Relaxed structures: GaAs0.25Sb0.75/AlAs0.8125Sb0.1875 on InP(001)

Each layer is strained to the substrate's lattice, and an alloy is one quasirandom cell.

A superlattice of the two layers (Al24As26Ga24Sb22), relaxed in r2SCAN:
96
Lattice="8.3226 0 0 0 8.3226 0 0 0 35.1815" pbc="T T T"
Ga 0.006 4.16 0.666
Ga 0.075 0.008 0.757
Ga 4.061 0.117 0.839
Ga 4.156 4.031 0.752
As 2.039 0.049 2.276
Sb 6.26 0.036 2.287
Sb 2.049 4.139 2.279
Sb 6.273 4.122 2.275
Ga 2.079 6.351 3.709
Ga 1.969 2.002 3.809
Ga 6.234 6.24 3.794
Ga 6.365 2.079 3.897
As 0.024 2.063 5.342
Sb 4.148 2.067 5.3
Sb 0.015 6.257 5.332
Sb 4.138 6.26 5.342
Ga 0.001 0.105 6.829
Ga 0.015 4.053 6.806
Ga 4.163 0.029 6.904
Ga 4.144 4.135 6.882
Sb 2.065 0.053 8.436
Sb 6.26 0.055 8.437
Sb 2.062 4.105 8.437
Sb 6.257 4.11 8.433
Ga 2.068 6.24 9.911
Ga 6.256 6.256 9.932
Ga 2.08 2.078 10.099
Ga 6.24 2.067 10.118
As 0.015 2.063 11.494
As 4.144 2.061 11.495
Sb 0.015 6.259 11.492
Sb 4.148 6.257 11.49
Ga 4.161 4.047 12.935
Ga 0.002 4.061 12.915
Ga 0.082 0.1 12.998
Ga 4.072 0.112 13.018
As 2.063 0.073 14.485
Sb 6.253 0.058 14.502
Sb 2.069 4.125 14.489
Sb 6.257 4.103 14.498
Ga 2.073 6.356 15.892
Ga 2.009 2.005 16.042
Ga 6.245 6.244 15.988
Ga 6.337 2.077 16.145
As 0.035 2.061 17.549
Sb 0.024 6.26 17.526
Sb 4.135 6.263 17.523
Sb 4.146 2.061 17.578
Al 0.006 0.11 19.041
Al 0.029 4.048 19.004
Al 4.138 4.17 19.124
Al 4.163 8.314 19.166
As 6.28 4.129 20.415
As 2.046 0.031 20.47
As 6.283 0.033 20.462
As 2.045 4.128 20.463
Al 1.965 6.24 21.774
Al 6.36 6.232 21.756
Al 2.081 2.081 21.882
Al 6.244 2.09 21.864
As 8.32 2.083 23.228
Sb 4.167 6.237 23.229
As 8.319 6.237 23.236
As 4.166 2.083 23.267
Al 8.32 0.007 24.591
Al -0.001 4.151 24.595
Al 4.164 0.088 24.727
Al 4.163 4.07 24.732
As 2.026 0.013 26.027
As 6.297 0.013 26.027
As 2.026 4.145 26.027
As 6.297 4.145 26.027
Al 1.959 2.081 27.409
Al 6.364 2.08 27.406
Al 1.973 6.238 27.389
Al 6.349 6.239 27.386
Sb 4.164 2.083 28.872
As 8.319 2.083 28.886
Sb 4.164 6.236 28.868
As 8.319 6.237 28.877
Al 8.321 0.009 30.256
Al 8.313 4.148 30.273
Al 4.162 8.319 30.45
Al 4.169 4.161 30.467
As 2.023 0.011 31.71
As 6.299 0.012 31.718
As 2.023 4.146 31.719
As 6.298 4.148 31.762
Al 1.968 6.242 33.044
Al 2.046 2.076 33.105
Al 6.272 2.056 33.139
Al 6.358 6.265 33.083
As 0.016 2.061 34.514
As 4.139 2.052 34.467
As 0.021 6.265 34.523
Sb 4.145 6.257 34.533
